Relaxed surfaces of Bi4MgTe7 (P-3m1)

Miller indices refer to the conventional cell with roughly a = 4.4 Å, c = 24.8 Å. A slab's termination, or an adsorbate's site, needn't be the most stable one. Unless it was free, the lattice is the bulk crystal's, which may come from another functional.

A (10-14) slab (12 Bi, 3 Mg and 21 Te atoms), relaxed in r2SCAN+rVV10 with the first 12 atoms held:
36
Lattice="4.366 0 0 0 28.7186 0 0 0 21.6115" pbc="T T F"
Te 2.183 2.614 10.444
Bi 0 0.499 10.617
Te 2.183 26.766 10.581
Te 0 14.915 10.652
Bi 2.183 7.969 10.797
Te 0 10.377 10.806
Bi 2.183 12.784 10.815
Mg 0 24.736 10.806
Te 0 5.839 10.96
Bi 0 20.255 10.995
Te 2.183 22.706 11.031
Te 2.183 18.14 11.167
Te 0 4.67 7.205
Te 2.183 17.022 7.416
Bi 2.183 2.725 7.47
Te 0 28.693 7.479
Bi 0 10.158 7.75
Te 2.183 12.421 7.669
Bi 0 15.056 7.695
Mg 2.183 26.84 7.664
Te 2.183 7.977 7.763
Te 0 24.787 7.834
Te 0 20.242 7.895
Bi 2.183 22.337 8.06
Bi 2.183 27.135 13.551
Te 0 0.512 13.716
Te 2.183 12.777 13.849
Te 0 24.685 13.777
Bi 0 5.697 13.916
Te 2.183 8.333 13.942
Bi 0 10.596 13.862
Mg 2.183 22.632 13.948
Bi 2.183 18.028 14.142
Te 0 20.78 14.132
Te 2.183 3.731 14.195
Te 0 16.084 14.407

A (10-14) slab (12 Bi, 3 Mg and 21 Te atoms), relaxed in r2SCAN+rVV10 with the first 20 atoms held:
36
Lattice="4.366 0 0 0 28.7186 0 0 0 21.6115" pbc="T T F"
Te 0 4.67 5.955
Bi 2.183 2.725 6.22
Te 2.183 17.022 6.166
Te 0 28.693 6.229
Te 2.183 12.421 6.419
Bi 0 15.056 6.445
Mg 2.183 26.84 6.414
Te 2.183 7.977 6.513
Bi 0 10.158 6.5
Te 0 20.242 6.645
Te 0 24.787 6.584
Bi 2.183 22.337 6.81
Te 2.183 2.614 9.194
Te 2.183 26.766 9.331
Bi 0 0.499 9.367
Te 0 14.915 9.402
Bi 2.183 7.969 9.547
Te 0 10.377 9.556
Bi 2.183 12.784 9.565
Mg 0 24.736 9.556
Te 0 5.817 9.619
Te 2.183 22.701 9.668
Bi 0 20.173 9.873
Te 2.183 18.076 9.957
Bi 2.183 27.13 12.299
Te 0 0.502 12.47
Te 0 24.667 12.501
Bi 0 5.66 12.581
Bi 0 10.564 12.614
Te 2.183 12.74 12.603
Mg 2.183 22.633 12.609
Te 2.183 8.296 12.686
Te 2.183 3.699 12.892
Bi 2.183 17.968 12.94
Te 0 20.768 12.918
Te 0 16.029 13.207

A (10-14) slab with H added as an adsorbate (24 Bi, 1 H, 6 Mg and 42 Te atoms), relaxed in r2SCAN+rVV10 with the first 40 atoms held:
73
Lattice="8.732 0 0 0 28.7186 0 0 0 21.6115" pbc="T T F"
Te 0 4.67 5.955
Te 4.366 4.67 5.955
Bi 2.183 2.725 6.22
Bi 6.549 2.725 6.22
Te 2.183 17.022 6.166
Te 6.549 17.022 6.166
Te 0 28.693 6.229
Te 4.366 28.693 6.229
Te 2.183 12.421 6.419
Te 6.549 12.421 6.419
Bi 0 15.056 6.445
Bi 4.366 15.056 6.445
Mg 2.183 26.84 6.414
Mg 6.549 26.84 6.414
Te 2.183 7.977 6.513
Te 6.549 7.977 6.513
Bi 0 10.158 6.5
Bi 4.366 10.158 6.5
Te 0 20.242 6.645
Te 4.366 20.242 6.645
Te 0 24.787 6.584
Te 4.366 24.787 6.584
Bi 2.183 22.337 6.81
Bi 6.549 22.337 6.81
Te 2.183 2.614 9.194
Te 6.549 2.614 9.194
Te 2.183 26.766 9.331
Te 6.549 26.766 9.331
Bi 0 0.499 9.367
Bi 4.366 0.499 9.367
Te 0 14.915 9.402
Te 4.366 14.915 9.402
Bi 2.183 7.969 9.547
Bi 6.549 7.969 9.547
Te 0 10.377 9.556
Te 4.366 10.377 9.556
Bi 2.183 12.784 9.565
Bi 6.549 12.784 9.565
Mg 0 24.736 9.556
Mg 4.366 24.736 9.556
Te 4.372 5.804 9.645
Te 8.726 5.804 9.645
Te 2.183 22.698 9.669
Te 6.549 22.699 9.669
Bi 0 20.161 9.87
Bi 4.366 20.161 9.87
Te 2.183 18.065 9.97
Te 6.549 18.065 9.971
Bi 2.183 27.108 12.3
Bi 6.549 27.092 12.3
Te 4.377 0.472 12.476
Te 8.721 0.472 12.476
Te 0.003 24.652 12.502
Te 4.363 24.652 12.502
Bi 4.474 5.861 12.591
Bi 8.623 5.861 12.591
Bi 0.035 10.652 12.645
Bi 4.331 10.652 12.645
Te 6.549 12.765 12.622
Mg 2.183 22.619 12.605
Mg 6.549 22.624 12.604
Te 2.183 8.339 12.706
Te 6.549 8.27 12.728
Te 2.183 12.773 12.652
Te 2.183 3.721 12.757
Te 4.368 20.767 12.919
Te 8.73 20.767 12.919
Te 6.549 3.826 12.992
Bi 2.183 17.984 12.96
Bi 6.549 17.981 12.96
Te 0.002 16.053 13.272
Te 4.364 16.053 13.272
H 2.183 3.924 14.419

A (10-14) slab with H added as an adsorbate (24 Bi, 1 H, 6 Mg and 42 Te atoms), relaxed in r2SCAN+rVV10 with the first 40 atoms held:
73
Lattice="8.732 0 0 0 28.7186 0 0 0 21.6115" pbc="T T F"
Te 0 4.67 5.955
Te 4.366 4.67 5.955
Bi 2.183 2.725 6.22
Bi 6.549 2.725 6.22
Te 2.183 17.022 6.166
Te 6.549 17.022 6.166
Te 0 28.693 6.229
Te 4.366 28.693 6.229
Te 2.183 12.421 6.419
Te 6.549 12.421 6.419
Bi 0 15.056 6.445
Bi 4.366 15.056 6.445
Mg 2.183 26.84 6.414
Mg 6.549 26.84 6.414
Te 2.183 7.977 6.513
Te 6.549 7.977 6.513
Bi 0 10.158 6.5
Bi 4.366 10.158 6.5
Te 0 20.242 6.645
Te 4.366 20.242 6.645
Te 0 24.787 6.584
Te 4.366 24.787 6.584
Bi 2.183 22.337 6.81
Bi 6.549 22.337 6.81
Te 2.183 2.614 9.194
Te 6.549 2.614 9.194
Te 2.183 26.766 9.331
Te 6.549 26.766 9.331
Bi 0 0.499 9.367
Bi 4.366 0.499 9.367
Te 0 14.915 9.402
Te 4.366 14.915 9.402
Bi 2.183 7.969 9.547
Bi 6.549 7.969 9.547
Te 0 10.377 9.556
Te 4.366 10.377 9.556
Bi 2.183 12.784 9.565
Bi 6.549 12.784 9.565
Mg 0 24.736 9.556
Mg 4.366 24.736 9.556
Te 0.003 5.805 9.683
Te 4.363 5.805 9.683
Te 2.183 22.703 9.669
Te 6.549 22.703 9.669
Bi 0.001 20.168 9.87
Bi 4.365 20.168 9.87
Te 2.183 18.072 9.971
Te 6.549 18.073 9.973
H 2.183 3.294 11.662
Bi 2.183 27.13 12.3
Bi 6.549 27.114 12.297
Te 4.369 0.499 12.473
Te 8.729 0.499 12.473
Te 4.37 24.677 12.502
Te 8.728 24.677 12.502
Bi 4.48 5.894 12.637
Bi 8.618 5.894 12.637
Bi 0.037 10.673 12.644
Bi 4.329 10.673 12.644
Te 2.183 12.799 12.648
Te 6.549 12.786 12.62
Mg 2.183 22.635 12.604
Mg 6.549 22.636 12.604
Te 6.549 8.313 12.733
Te 2.183 8.363 12.711
Te 0 20.782 12.919
Te 4.366 20.782 12.919
Te 6.549 3.857 13.036
Bi 2.183 17.992 12.96
Bi 6.549 17.991 12.959
Te 2.183 3.816 13.251
Te 0.001 16.063 13.271
Te 4.365 16.063 13.271

A (10-14) slab (24 Bi, 6 Mg and 42 Te atoms), relaxed in HSE06+D4 with the first 40 atoms held:
72
Lattice="8.732 0 0 0 28.7186 0 0 0 21.6115" pbc="T T F"
Te 0 4.67 5.955
Te 4.366 4.67 5.955
Bi 2.183 2.725 6.22
Bi 6.549 2.725 6.22
Te 2.183 17.022 6.166
Te 6.549 17.022 6.166
Te 0 28.693 6.229
Te 4.366 28.693 6.229
Te 2.183 12.421 6.419
Te 6.549 12.421 6.419
Bi 0 15.056 6.445
Bi 4.366 15.056 6.445
Mg 2.183 26.84 6.414
Mg 6.549 26.84 6.414
Te 2.183 7.977 6.513
Te 6.549 7.977 6.513
Bi 0 10.158 6.5
Bi 4.366 10.158 6.5
Te 0 20.242 6.645
Te 4.366 20.242 6.645
Te 0 24.787 6.584
Te 4.366 24.787 6.584
Bi 2.183 22.337 6.81
Bi 6.549 22.337 6.81
Te 2.183 2.614 9.194
Te 6.549 2.614 9.194
Te 2.183 26.766 9.331
Te 6.549 26.766 9.331
Bi 0 0.499 9.367
Bi 4.366 0.499 9.367
Te 0 14.915 9.402
Te 4.366 14.915 9.402
Bi 2.183 7.969 9.547
Bi 6.549 7.969 9.547
Te 0 10.377 9.556
Te 4.366 10.377 9.556
Bi 2.183 12.784 9.565
Bi 6.549 12.784 9.565
Mg 0 24.736 9.556
Mg 4.366 24.736 9.556
Te 0 5.839 9.571
Te 4.366 5.839 9.571
Te 2.183 22.705 9.636
Te 6.549 22.705 9.636
Bi 0 20.189 9.82
Bi 4.366 20.189 9.82
Te 2.183 18.105 9.857
Te 6.549 18.105 9.857
Bi 2.183 27.1 12.26
Bi 6.549 27.1 12.26
Te 0 0.462 12.433
Te 4.366 0.462 12.433
Te 0 24.639 12.447
Te 4.366 24.639 12.447
Bi 0 5.638 12.497
Bi 4.366 5.638 12.497
Te 2.183 8.283 12.635
Te 6.549 8.283 12.635
Bi 0 10.533 12.559
Bi 4.366 10.533 12.559
Te 2.183 12.697 12.571
Te 6.549 12.697 12.571
Mg 2.183 22.598 12.552
Mg 6.549 22.598 12.552
Te 2.183 3.687 12.749
Te 6.549 3.687 12.749
Bi 2.183 17.918 12.8
Bi 6.549 17.918 12.8
Te 0 20.743 12.833
Te 4.366 20.743 12.833
Te 0 15.984 13.022
Te 4.366 15.984 13.022

A (10-14) slab with H added as an adsorbate (24 Bi, 1 H, 6 Mg and 42 Te atoms), relaxed in HSE06+D4 with the first 40 atoms held:
73
Lattice="8.732 0 0 0 28.7186 0 0 0 21.6115" pbc="T T F"
Te 0 4.67 5.955
Te 4.366 4.67 5.955
Bi 2.183 2.725 6.22
Bi 6.549 2.725 6.22
Te 2.183 17.022 6.166
Te 6.549 17.022 6.166
Te 0 28.693 6.229
Te 4.366 28.693 6.229
Te 2.183 12.421 6.419
Te 6.549 12.421 6.419
Bi 0 15.056 6.445
Bi 4.366 15.056 6.445
Mg 2.183 26.84 6.414
Mg 6.549 26.84 6.414
Te 2.183 7.977 6.513
Te 6.549 7.977 6.513
Bi 0 10.158 6.5
Bi 4.366 10.158 6.5
Te 0 20.242 6.645
Te 4.366 20.242 6.645
Te 0 24.787 6.584
Te 4.366 24.787 6.584
Bi 2.183 22.337 6.81
Bi 6.549 22.337 6.81
Te 2.183 2.614 9.194
Te 6.549 2.614 9.194
Te 2.183 26.766 9.331
Te 6.549 26.766 9.331
Bi 0 0.499 9.367
Bi 4.366 0.499 9.367
Te 0 14.915 9.402
Te 4.366 14.915 9.402
Bi 2.183 7.969 9.547
Bi 6.549 7.969 9.547
Te 0 10.377 9.556
Te 4.366 10.377 9.556
Bi 2.183 12.784 9.565
Bi 6.549 12.784 9.565
Mg 0 24.736 9.556
Mg 4.366 24.736 9.556
Te 4.372 5.825 9.578
Te 8.726 5.825 9.578
Te 2.183 22.7 9.639
Te 6.549 22.7 9.639
Bi 0.001 20.18 9.811
Bi 4.365 20.18 9.811
Te 2.183 18.097 9.875
Te 6.549 18.096 9.859
Bi 2.183 27.077 12.261
Bi 6.549 27.072 12.261
Te 4.369 0.431 12.442
Te 8.729 0.431 12.442
Te 0.001 24.632 12.446
Te 4.365 24.632 12.446
Bi 4.477 5.812 12.493
Bi 8.621 5.812 12.493
Mg 2.183 22.586 12.548
Mg 6.549 22.59 12.548
Te 2.183 8.302 12.646
Bi 0.037 10.597 12.598
Bi 4.329 10.597 12.598
Te 2.183 12.699 12.624
Te 6.549 12.693 12.592
Te 2.183 3.701 12.671
Te 6.549 8.214 12.676
Te 6.549 3.778 12.82
Bi 6.549 17.94 12.808
Bi 2.183 17.957 12.827
Te 4.371 20.745 12.835
Te 8.727 20.745 12.835
Te 0.007 16.019 13.069
Te 4.359 16.019 13.069
H 2.183 3.92 14.329

A (10-14) slab (12 Bi, 3 Mg and 21 Te atoms), relaxed in RPBE with the first 12 atoms held:
36
Lattice="4.366 0 0 0 28.7186 0 0 0 21.5586" pbc="T T F"
Te 2.183 2.656 10.444
Bi 0 0.517 10.601
Te 2.183 26.769 10.556
Te 0 14.955 10.65
Bi 2.183 7.953 10.76
Te 0 10.377 10.779
Bi 2.183 12.801 10.798
Mg 0 24.736 10.779
Te 0 5.798 10.908
Bi 0 20.237 10.957
Te 2.183 22.703 11.002
Te 2.183 18.097 11.114
Te 0 4.623 6.816
Te 2.183 17.019 7.056
Bi 2.183 2.709 7.369
Te 0 28.709 7.384
Te 2.183 12.452 7.584
Bi 0 15.076 7.603
Mg 2.183 26.834 7.573
Te 2.183 7.951 7.664
Bi 0 10.148 7.675
Te 0 24.796 7.705
Te 0 20.215 7.807
Bi 2.183 22.341 7.981
Bi 2.183 27.131 13.578
Te 0 0.538 13.752
Bi 0 10.606 13.884
Te 2.183 12.803 13.895
Te 0 24.676 13.853
Bi 0 5.678 13.956
Te 2.183 8.301 13.975
Mg 2.183 22.639 13.985
Bi 2.183 18.044 14.189
Te 0 20.764 14.175
Te 2.183 3.735 14.503
Te 0 16.131 14.742

A (10-14) slab (12 Bi, 3 Mg and 21 Te atoms), relaxed in RPBE with the first 20 atoms held:
36
Lattice="4.366 0 0 0 28.7186 0 0 0 21.5586" pbc="T T F"
Te 0 4.623 5.566
Te 2.183 17.019 5.806
Bi 2.183 2.709 6.119
Te 0 28.709 6.134
Te 2.183 12.452 6.334
Mg 2.183 26.834 6.323
Te 2.183 7.951 6.414
Bi 0 10.148 6.425
Bi 0 15.076 6.353
Te 0 24.796 6.455
Te 0 20.215 6.557
Bi 2.183 22.341 6.731
Te 2.183 2.656 9.194
Te 2.183 26.769 9.306
Bi 0 0.517 9.351
Te 0 14.955 9.4
Bi 2.183 7.953 9.51
Te 0 10.377 9.529
Bi 2.183 12.801 9.548
Mg 0 24.736 9.529
Te 2.183 22.688 9.65
Te 0 5.771 9.655
Bi 0 20.125 9.953
Te 2.183 18.006 10.231
Bi 2.183 27.173 12.322
Te 0 0.575 12.498
Bi 0 10.606 12.638
Te 2.183 12.803 12.638
Mg 2.183 22.717 12.647
Te 0 24.714 12.579
Bi 0 5.678 12.701
Te 2.183 8.306 12.721
Te 0 20.834 13.007
Te 2.183 3.741 13.269
Bi 2.183 18.087 13.304
Te 0 16.209 13.93

A (10-14) slab with H added as an adsorbate (24 Bi, 1 H, 6 Mg and 42 Te atoms), relaxed in RPBE with the first 40 atoms held:
73
Lattice="8.732 0 0 0 28.7186 0 0 0 21.5586" pbc="T T F"
Te 0 4.623 5.566
Te 4.366 4.623 5.566
Te 2.183 17.019 5.806
Te 6.549 17.019 5.806
Bi 2.183 2.709 6.119
Bi 6.549 2.709 6.119
Te 0 28.709 6.134
Te 4.366 28.709 6.134
Te 2.183 12.452 6.334
Te 6.549 12.452 6.334
Mg 2.183 26.834 6.323
Mg 6.549 26.834 6.323
Te 2.183 7.951 6.414
Te 6.549 7.951 6.414
Bi 0 10.148 6.425
Bi 4.366 10.148 6.425
Bi 0 15.076 6.353
Bi 4.366 15.076 6.353
Te 0 24.796 6.455
Te 4.366 24.796 6.455
Te 0 20.215 6.557
Te 4.366 20.215 6.557
Bi 2.183 22.341 6.731
Bi 6.549 22.341 6.731
Te 2.183 2.656 9.194
Te 6.549 2.656 9.194
Te 2.183 26.769 9.306
Te 6.549 26.769 9.306
Bi 0 0.517 9.351
Bi 4.366 0.517 9.351
Te 0 14.955 9.4
Te 4.366 14.955 9.4
Bi 2.183 7.953 9.51
Bi 6.549 7.953 9.51
Te 0 10.377 9.529
Te 4.366 10.377 9.529
Bi 2.183 12.801 9.548
Bi 6.549 12.801 9.548
Mg 0 24.736 9.529
Mg 4.366 24.736 9.529
Te 2.183 22.683 9.65
Te 6.549 22.683 9.649
Te 4.371 5.762 9.712
Te 8.726 5.762 9.713
Bi 0 20.119 9.915
Bi 4.366 20.119 9.916
Te 2.183 17.996 10.176
Te 6.549 17.996 10.185
H 2.178 3.26 11.938
Bi 2.184 27.143 12.326
Bi 6.55 27.122 12.324
Te 4.375 0.528 12.51
Te 8.723 0.527 12.51
Mg 2.183 22.682 12.641
Mg 6.549 22.686 12.641
Te -0.001 24.69 12.579
Te 4.367 24.689 12.579
Bi 4.469 5.898 12.73
Bi 8.626 5.896 12.732
Bi 0.032 10.713 12.676
Bi 4.327 10.709 12.675
Te 6.547 12.84 12.666
Te 2.182 12.855 12.693
Te 6.548 8.31 12.772
Te 2.182 8.362 12.76
Te 0 20.808 12.992
Te 4.366 20.808 12.992
Bi 2.183 18.067 13.248
Bi 6.549 18.065 13.256
Te 6.547 3.913 13.427
Te 2.182 3.809 13.531
Te 0.002 16.183 13.876
Te 4.364 16.183 13.874

A (10-14) slab with H added as an adsorbate (24 Bi, 1 H, 6 Mg and 42 Te atoms), relaxed in RPBE with the first 40 atoms held:
73
Lattice="8.732 0 0 0 28.7186 0 0 0 21.5586" pbc="T T F"
Te 0 4.623 5.566
Te 4.366 4.623 5.566
Te 2.183 17.019 5.806
Te 6.549 17.019 5.806
Bi 2.183 2.709 6.119
Bi 6.549 2.709 6.119
Te 0 28.709 6.134
Te 4.366 28.709 6.134
Te 2.183 12.452 6.334
Te 6.549 12.452 6.334
Mg 2.183 26.834 6.323
Mg 6.549 26.834 6.323
Te 2.183 7.951 6.414
Te 6.549 7.951 6.414
Bi 0 10.148 6.425
Bi 4.366 10.148 6.425
Bi 0 15.076 6.353
Bi 4.366 15.076 6.353
Te 0 24.796 6.455
Te 4.366 24.796 6.455
Te 0 20.215 6.557
Te 4.366 20.215 6.557
Bi 2.183 22.341 6.731
Bi 6.549 22.341 6.731
Te 2.183 2.656 9.194
Te 6.549 2.656 9.194
Te 2.183 26.769 9.306
Te 6.549 26.769 9.306
Bi 0 0.517 9.351
Bi 4.366 0.517 9.351
Te 0 14.955 9.4
Te 4.366 14.955 9.4
Bi 2.183 7.953 9.51
Bi 6.549 7.953 9.51
Te 0 10.377 9.529
Te 4.366 10.377 9.529
Bi 2.183 12.801 9.548
Bi 6.549 12.801 9.548
Mg 0 24.736 9.529
Mg 4.366 24.736 9.529
Te 2.191 22.661 9.644
Te 6.541 22.661 9.644
Te 0 5.769 9.668
Te 4.366 5.768 9.668
Bi 4.366 20.123 9.727
Bi 0 20.132 9.814
Te 2.183 17.973 9.995
Te 6.549 17.973 9.995
Bi 2.187 27.187 12.328
Bi 6.544 27.187 12.328
Te 0 0.554 12.523
Te 4.366 0.573 12.516
Te 2.183 12.79 12.644
Te 6.549 12.79 12.644
Mg 2.133 22.73 12.637
Mg 6.599 22.73 12.637
Te 4.366 24.61 12.585
Te 0 24.703 12.562
Bi 0 5.671 12.715
Bi 4.366 5.679 12.714
Te 2.184 8.298 12.737
Te 6.548 8.298 12.737
Bi 0 10.597 12.664
Bi 4.366 10.572 12.664
Te 4.366 20.759 12.946
Bi 2.325 18.21 13.011
Bi 6.407 18.21 13.011
Te 0 20.788 12.967
Te 2.183 3.735 13.294
Te 6.549 3.735 13.294
Te 4.366 16.225 13.676
Te 0 16.213 13.802
H 0 17.041 15.271
